Relaxed surfaces of CV7TiSc7O32 (Fmm2)

Miller indices refer to the conventional cell with roughly a = 13.4 Å, b = 13.4 Å, c = 12.1 Å. A slab's termination, or an adsorbate's site, needn't be the most stable one. Unless it was free, the lattice is the bulk crystal's, which may come from another functional.

A (100) slab (2 C, 64 O, 14 Sc, 2 Ti and 14 V atoms), relaxed in r2SCAN with the first 40 atoms held:
96
Lattice="9.0328 0 0 -0.9046 8.9874 0 0 0 27.7075" pbc="T T F"
C 0.097 0.107 12.267
V 5.495 1.034 12.267
O 3.794 1.068 12.267
O 8.861 1.44 12.267
Sc 1.933 2.138 12.267
Sc 7.528 3.169 12.267
O 0.683 3.881 12.267
O 5.688 4.215 12.267
V 4.015 4.439 12.267
V 0.478 5.571 12.267
O 7.815 5.735 12.267
O 3.625 6.082 12.267
Ti 6.486 7.172 12.267
Sc 2.399 7.807 12.267
O 4.923 8.35 12.267
O 0.545 8.961 12.267
O 7.581 8.382 13.348
O 6.256 1.826 13.561
O 3.272 3.618 13.58
O 1.19 6.408 13.561
O 5.964 6.595 14.128
O 7.871 3.657 14.308
O 2.851 8.197 14.308
O 1.725 1.908 14.437
V 5.155 5.7 15.407
O 5.356 4.007 15.484
O 3.451 5.73 15.484
V 4.52 0.004 15.606
O 4.288 1.689 15.64
Sc 6.559 2.259 15.606
O 1.251 4.435 15.64
V -0.449 4.498 15.606
O 8.352 6.183 15.571
Sc 1.59 6.752 15.606
Sc 7.217 7.979 15.555
O 5.315 8.929 15.571
O 8.42 1.237 15.727
Sc 3.152 3.486 15.656
O 0.387 8.501 15.727
V 1.091 1.207 15.804
O 1.843 2.038 7.585
O 7.73 3.617 7.651
O 2.825 8.053 7.651
O 5.894 6.517 7.871
O 8.34 1.144 8.72
V 1.048 1.158 8.736
O 4.362 1.716 8.683
O 1.271 4.512 8.683
O 0.303 8.413 8.72
V 8.561 4.459 8.816
V 3.579 8.964 8.816
O 8.344 6.167 8.856
O 5.3 8.92 8.856
Sc 6.565 2.276 8.967
Sc 3.03 3.35 9
O 5.341 4.003 8.99
O 3.448 5.715 8.99
Sc 1.607 6.76 8.967
V 5.165 5.711 9.098
Sc 7.173 7.931 9.117
O 1.717 1.898 10.121
O 7.915 3.64 10.197
O 2.829 8.24 10.197
O 5.962 6.592 10.452
O 6.258 1.831 10.972
O 3.248 3.592 10.983
O 1.195 6.41 10.972
O 7.581 8.383 11.183
O 5.804 6.417 16.785
O 7.837 3.711 16.921
O 2.907 8.169 16.921
O 1.858 2.055 17.103
O 3.539 3.914 17.575
O 6.14 2.023 17.719
O 1.397 6.312 17.719
O 7.392 8.173 17.662
Ti 2.676 2.959 18.686
Sc 7.44 3.288 18.931
Sc 6.183 6.837 18.877
Sc 2.527 7.732 18.931
V 5.441 1.236 19.093
O 8.603 1.623 19.099
V 0.685 5.537 19.093
O 7.995 5.497 19.098
O 4.669 8.506 19.098
O 0.754 8.722 19.099
V 8.101 8.957 19.062
O 3.712 1.417 19.161
O 1.038 3.836 19.161
O 5.709 4.707 19.395
O 4.111 6.151 19.395
C 4.455 4.926 19.638
O 3.664 4.052 20.09
O 7.254 8.021 20.183
O 6.237 2.085 20.268
O 1.45 6.414 20.268

A (010) slab (2 C, 64 O, 14 Sc, 2 Ti and 14 V atoms), relaxed in r2SCAN with the first 40 atoms held:
96
Lattice="9.0167 0 0 -0.8741 8.9743 0 0 0 27.7405" pbc="T T F"
O 8.4 1.247 12.125
Sc 7.242 7.982 12.083
O 0.427 8.481 12.125
V 1.079 1.19 12.159
O 4.284 1.684 12.226
Sc 6.533 2.232 12.191
O 1.261 4.427 12.226
V 8.576 4.483 12.191
V 5.151 5.677 12.224
O 8.355 6.171 12.157
Sc 1.588 6.719 12.191
O 5.332 8.914 12.157
V 3.631 8.97 12.191
Sc 3.171 3.494 12.299
O 5.372 3.994 12.257
O 3.454 5.734 12.257
O 1.829 2.016 13.444
O 7.816 3.696 13.494
O 2.921 8.137 13.494
O 5.833 6.429 13.591
O 7.549 8.32 14.149
O 6.294 1.787 14.256
O 1.169 6.438 14.256
O 3.431 3.781 14.448
V 0.05 0.055 15.541
V 5.598 0.905 15.541
O 3.95 1.124 15.541
O 8.837 1.757 15.541
Sc 2.134 2.352 15.541
Sc 7.42 3.284 15.541
O 0.736 4.04 15.541
C 3.974 4.38 15.541
O 5.421 4.364 15.541
O 7.617 5.626 15.541
V 0.358 5.659 15.541
O 3.818 5.818 15.541
Ti 5.716 6.3 15.541
Sc 2.549 7.703 15.541
O 4.861 8.127 15.541
O 0.892 8.966 15.541
O 6.231 1.764 7.563
O 1.152 6.373 7.563
O 7.57 8.343 7.833
O 2.89 3.186 7.879
O 5.597 4.134 8.559
O 3.572 5.972 8.559
O 3.623 0.941 8.737
O 0.585 3.697 8.737
O 7.773 5.519 8.701
O 4.739 8.271 8.701
C 0.01 0.011 8.835
V 5.389 1.004 8.753
O 8.867 1.43 8.81
V 3.914 4.313 8.762
V 0.477 5.461 8.753
O 0.563 8.964 8.81
Ti 1.784 1.966 8.891
Sc 7.402 3.137 8.909
Sc 6.432 7.089 8.918
Sc 2.405 7.671 8.909
O 7.618 8.396 10.024
O 6.158 1.802 10.106
O 1.196 6.304 10.106
O 3.531 3.892 10.335
O 1.802 1.986 10.795
O 7.809 3.648 10.907
O 5.91 6.513 10.929
O 2.874 8.126 10.907
O 3.429 3.78 16.632
O 6.305 1.787 16.821
O 1.167 6.449 16.821
O 7.509 8.275 16.888
O 5.804 6.396 17.495
O 1.814 1.999 17.6
O 7.802 3.708 17.604
O 2.935 8.124 17.604
Sc 3.096 3.412 18.672
Sc 6.572 2.25 18.835
Sc 1.602 6.759 18.835
Sc 7.185 7.919 18.825
V 5.127 5.65 18.923
V 1.104 1.216 18.99
O 4.313 1.68 18.982
O 5.292 3.932 18.982
O 1.254 4.456 18.982
V 8.54 4.47 18.978
O 3.401 5.648 18.982
V 3.621 8.933 18.978
O 8.385 1.206 19.066
O 8.393 6.198 19.051
O 0.388 8.463 19.066
O 5.355 8.954 19.051
O 5.908 6.512 20.085
O 1.878 2.07 20.154
O 7.765 3.609 20.158
O 2.839 8.078 20.158

A (110) slab (3 C, 96 O, 21 Sc, 3 Ti and 21 V atoms), relaxed in r2SCAN with the first 60 atoms held:
144
Lattice="9.459 0 0 0 12.1178 0 0 0 28.7527" pbc="T T F"
O 3.752 1.93 11.757
O 5.59 4.126 11.805
O 8.443 5.176 11.844
O 0.896 7.239 11.791
O 3.801 7.989 11.805
O 5.639 10.185 11.756
O 8.048 2.622 12.238
O 1.283 3.226 12.179
O 3.15 5.553 12.233
O 6.189 0.509 12.263
O 7.943 8.781 12.342
O 6.095 6.567 12.356
O 1.501 9.545 12.398
O 3.322 11.612 12.405
V 2.186 4.432 13.086
Sc 7.132 10.777 13.15
Sc 2.291 1.359 13.191
V 7.079 1.606 13.203
V 7.033 7.665 13.249
Sc 6.979 4.718 13.302
Sc 2.362 7.418 13.262
V 2.466 10.491 13.367
O 1.331 5.553 14.047
O 8.017 0.509 14.097
O 6.169 2.722 14.11
O 3.151 3.487 14.054
O 7.923 6.567 14.19
O 6.064 8.681 14.215
O 1.502 11.612 14.219
O 3.37 9.285 14.273
O 0.852 1.93 14.647
O 8.521 10.185 14.647
O 5.669 11.235 14.609
O 3.756 1.18 14.661
O 8.472 4.126 14.696
O 0.901 7.989 14.696
O 5.457 5.106 14.819
O 3.92 6.875 14.825
V 4.683 0.074 15.591
V 9.413 3.024 15.591
Sc 4.683 3.177 15.591
C 4.683 5.914 15.591
Sc 9.413 6.043 15.591
Ti 4.683 8.507 15.591
V 9.413 9.083 15.591
Sc 9.413 12.102 15.591
O 3.91 5.106 16.362
O 5.447 6.875 16.357
O 5.611 1.18 16.521
O 8.515 1.93 16.535
O 0.895 4.126 16.486
O 8.466 7.989 16.486
O 0.846 10.185 16.534
O 3.698 11.235 16.573
O 5.997 9.285 16.909
O 1.444 6.567 16.992
O 3.303 8.681 16.967
O 7.865 11.612 16.963
O 1.35 0.509 17.085
O 3.198 2.722 17.071
O 2.783 3.004 7.531
O 1.629 6.532 7.455
O 6.581 9.03 7.522
O 2.972 9.112 7.495
O 7.82 11.797 7.512
O 1.52 0.319 7.555
O 6.623 3.015 7.6
O 7.97 5.527 7.645
V 2.344 7.793 8.331
V 7.097 10.482 8.325
V 2.282 1.592 8.358
V 7.228 4.292 8.511
Sc 2.356 4.851 8.552
Sc 7.047 7.289 8.566
Sc 7.199 1.242 8.741
Sc 2.194 10.774 8.738
O 3.383 6.649 9.231
O 3.346 0.526 9.257
O 6.117 5.433 9.308
O 6.052 11.588 9.261
O 1.337 8.775 9.353
O 8.135 9.794 9.418
O 1.275 2.393 9.507
O 8.197 3.254 9.575
O 3.761 4.14 9.935
O 0.926 5.115 9.906
O 8.49 7.246 9.942
O 5.648 1.938 9.977
O 5.648 7.961 9.959
O 3.75 10.184 9.993
O 8.654 0.784 10.189
O 0.825 11.216 10.208
Sc 4.696 6.045 10.793
Sc 4.705 12.107 10.793
Ti 0.005 2.467 10.876
V 4.686 3.033 10.864
V 9.418 6.135 10.878
V 4.713 9.075 10.869
Sc 9.453 9.254 10.91
C -0.001 11.99 10.977
O 0.723 0.83 11.729
O 8.702 11.162 11.73
O 6.169 3.496 17.239
O 8.003 5.554 17.179
V 6.914 10.509 17.819
Sc 2.421 4.69 17.93
V 2.395 7.596 17.927
Sc 6.947 1.496 17.969
V 2.319 1.563 17.963
Sc 7.038 7.501 17.999
Sc 2.338 10.667 18.042
V 7.119 4.521 18.181
O 7.981 9.594 18.727
O 3.435 6.527 18.755
O 1.467 8.72 18.8
O 6.023 11.628 18.769
O 3.241 0.475 18.871
O 1.307 2.534 18.993
O 6.162 5.669 19.039
O 8.491 0.884 19.145
O 8.047 3.403 19.132
O 1.171 5.347 19.379
O 5.779 8.367 19.412
O 3.691 3.992 19.523
O 8.433 7.2 19.481
O 3.652 10.141 19.587
O 5.738 1.924 19.669
O 0.979 11.068 19.754
Ti 9.254 2.105 19.982
Sc 9.423 8.998 20.188
Sc 4.681 12.024 20.28
Sc 4.592 5.85 20.35
V 0.072 6.14 20.445
V 4.72 9.072 20.505
V 4.619 2.911 20.561
C 0.372 11.545 20.796
O 0.5 0.687 21.13
O 0.718 7.52 21.285
O 4.157 7.641 21.292
O 3.883 1.606 21.351
O 8.82 5.02 21.374
O 5.39 10.389 21.371
O 5.25 4.199 21.471
O 9.124 10.735 21.46
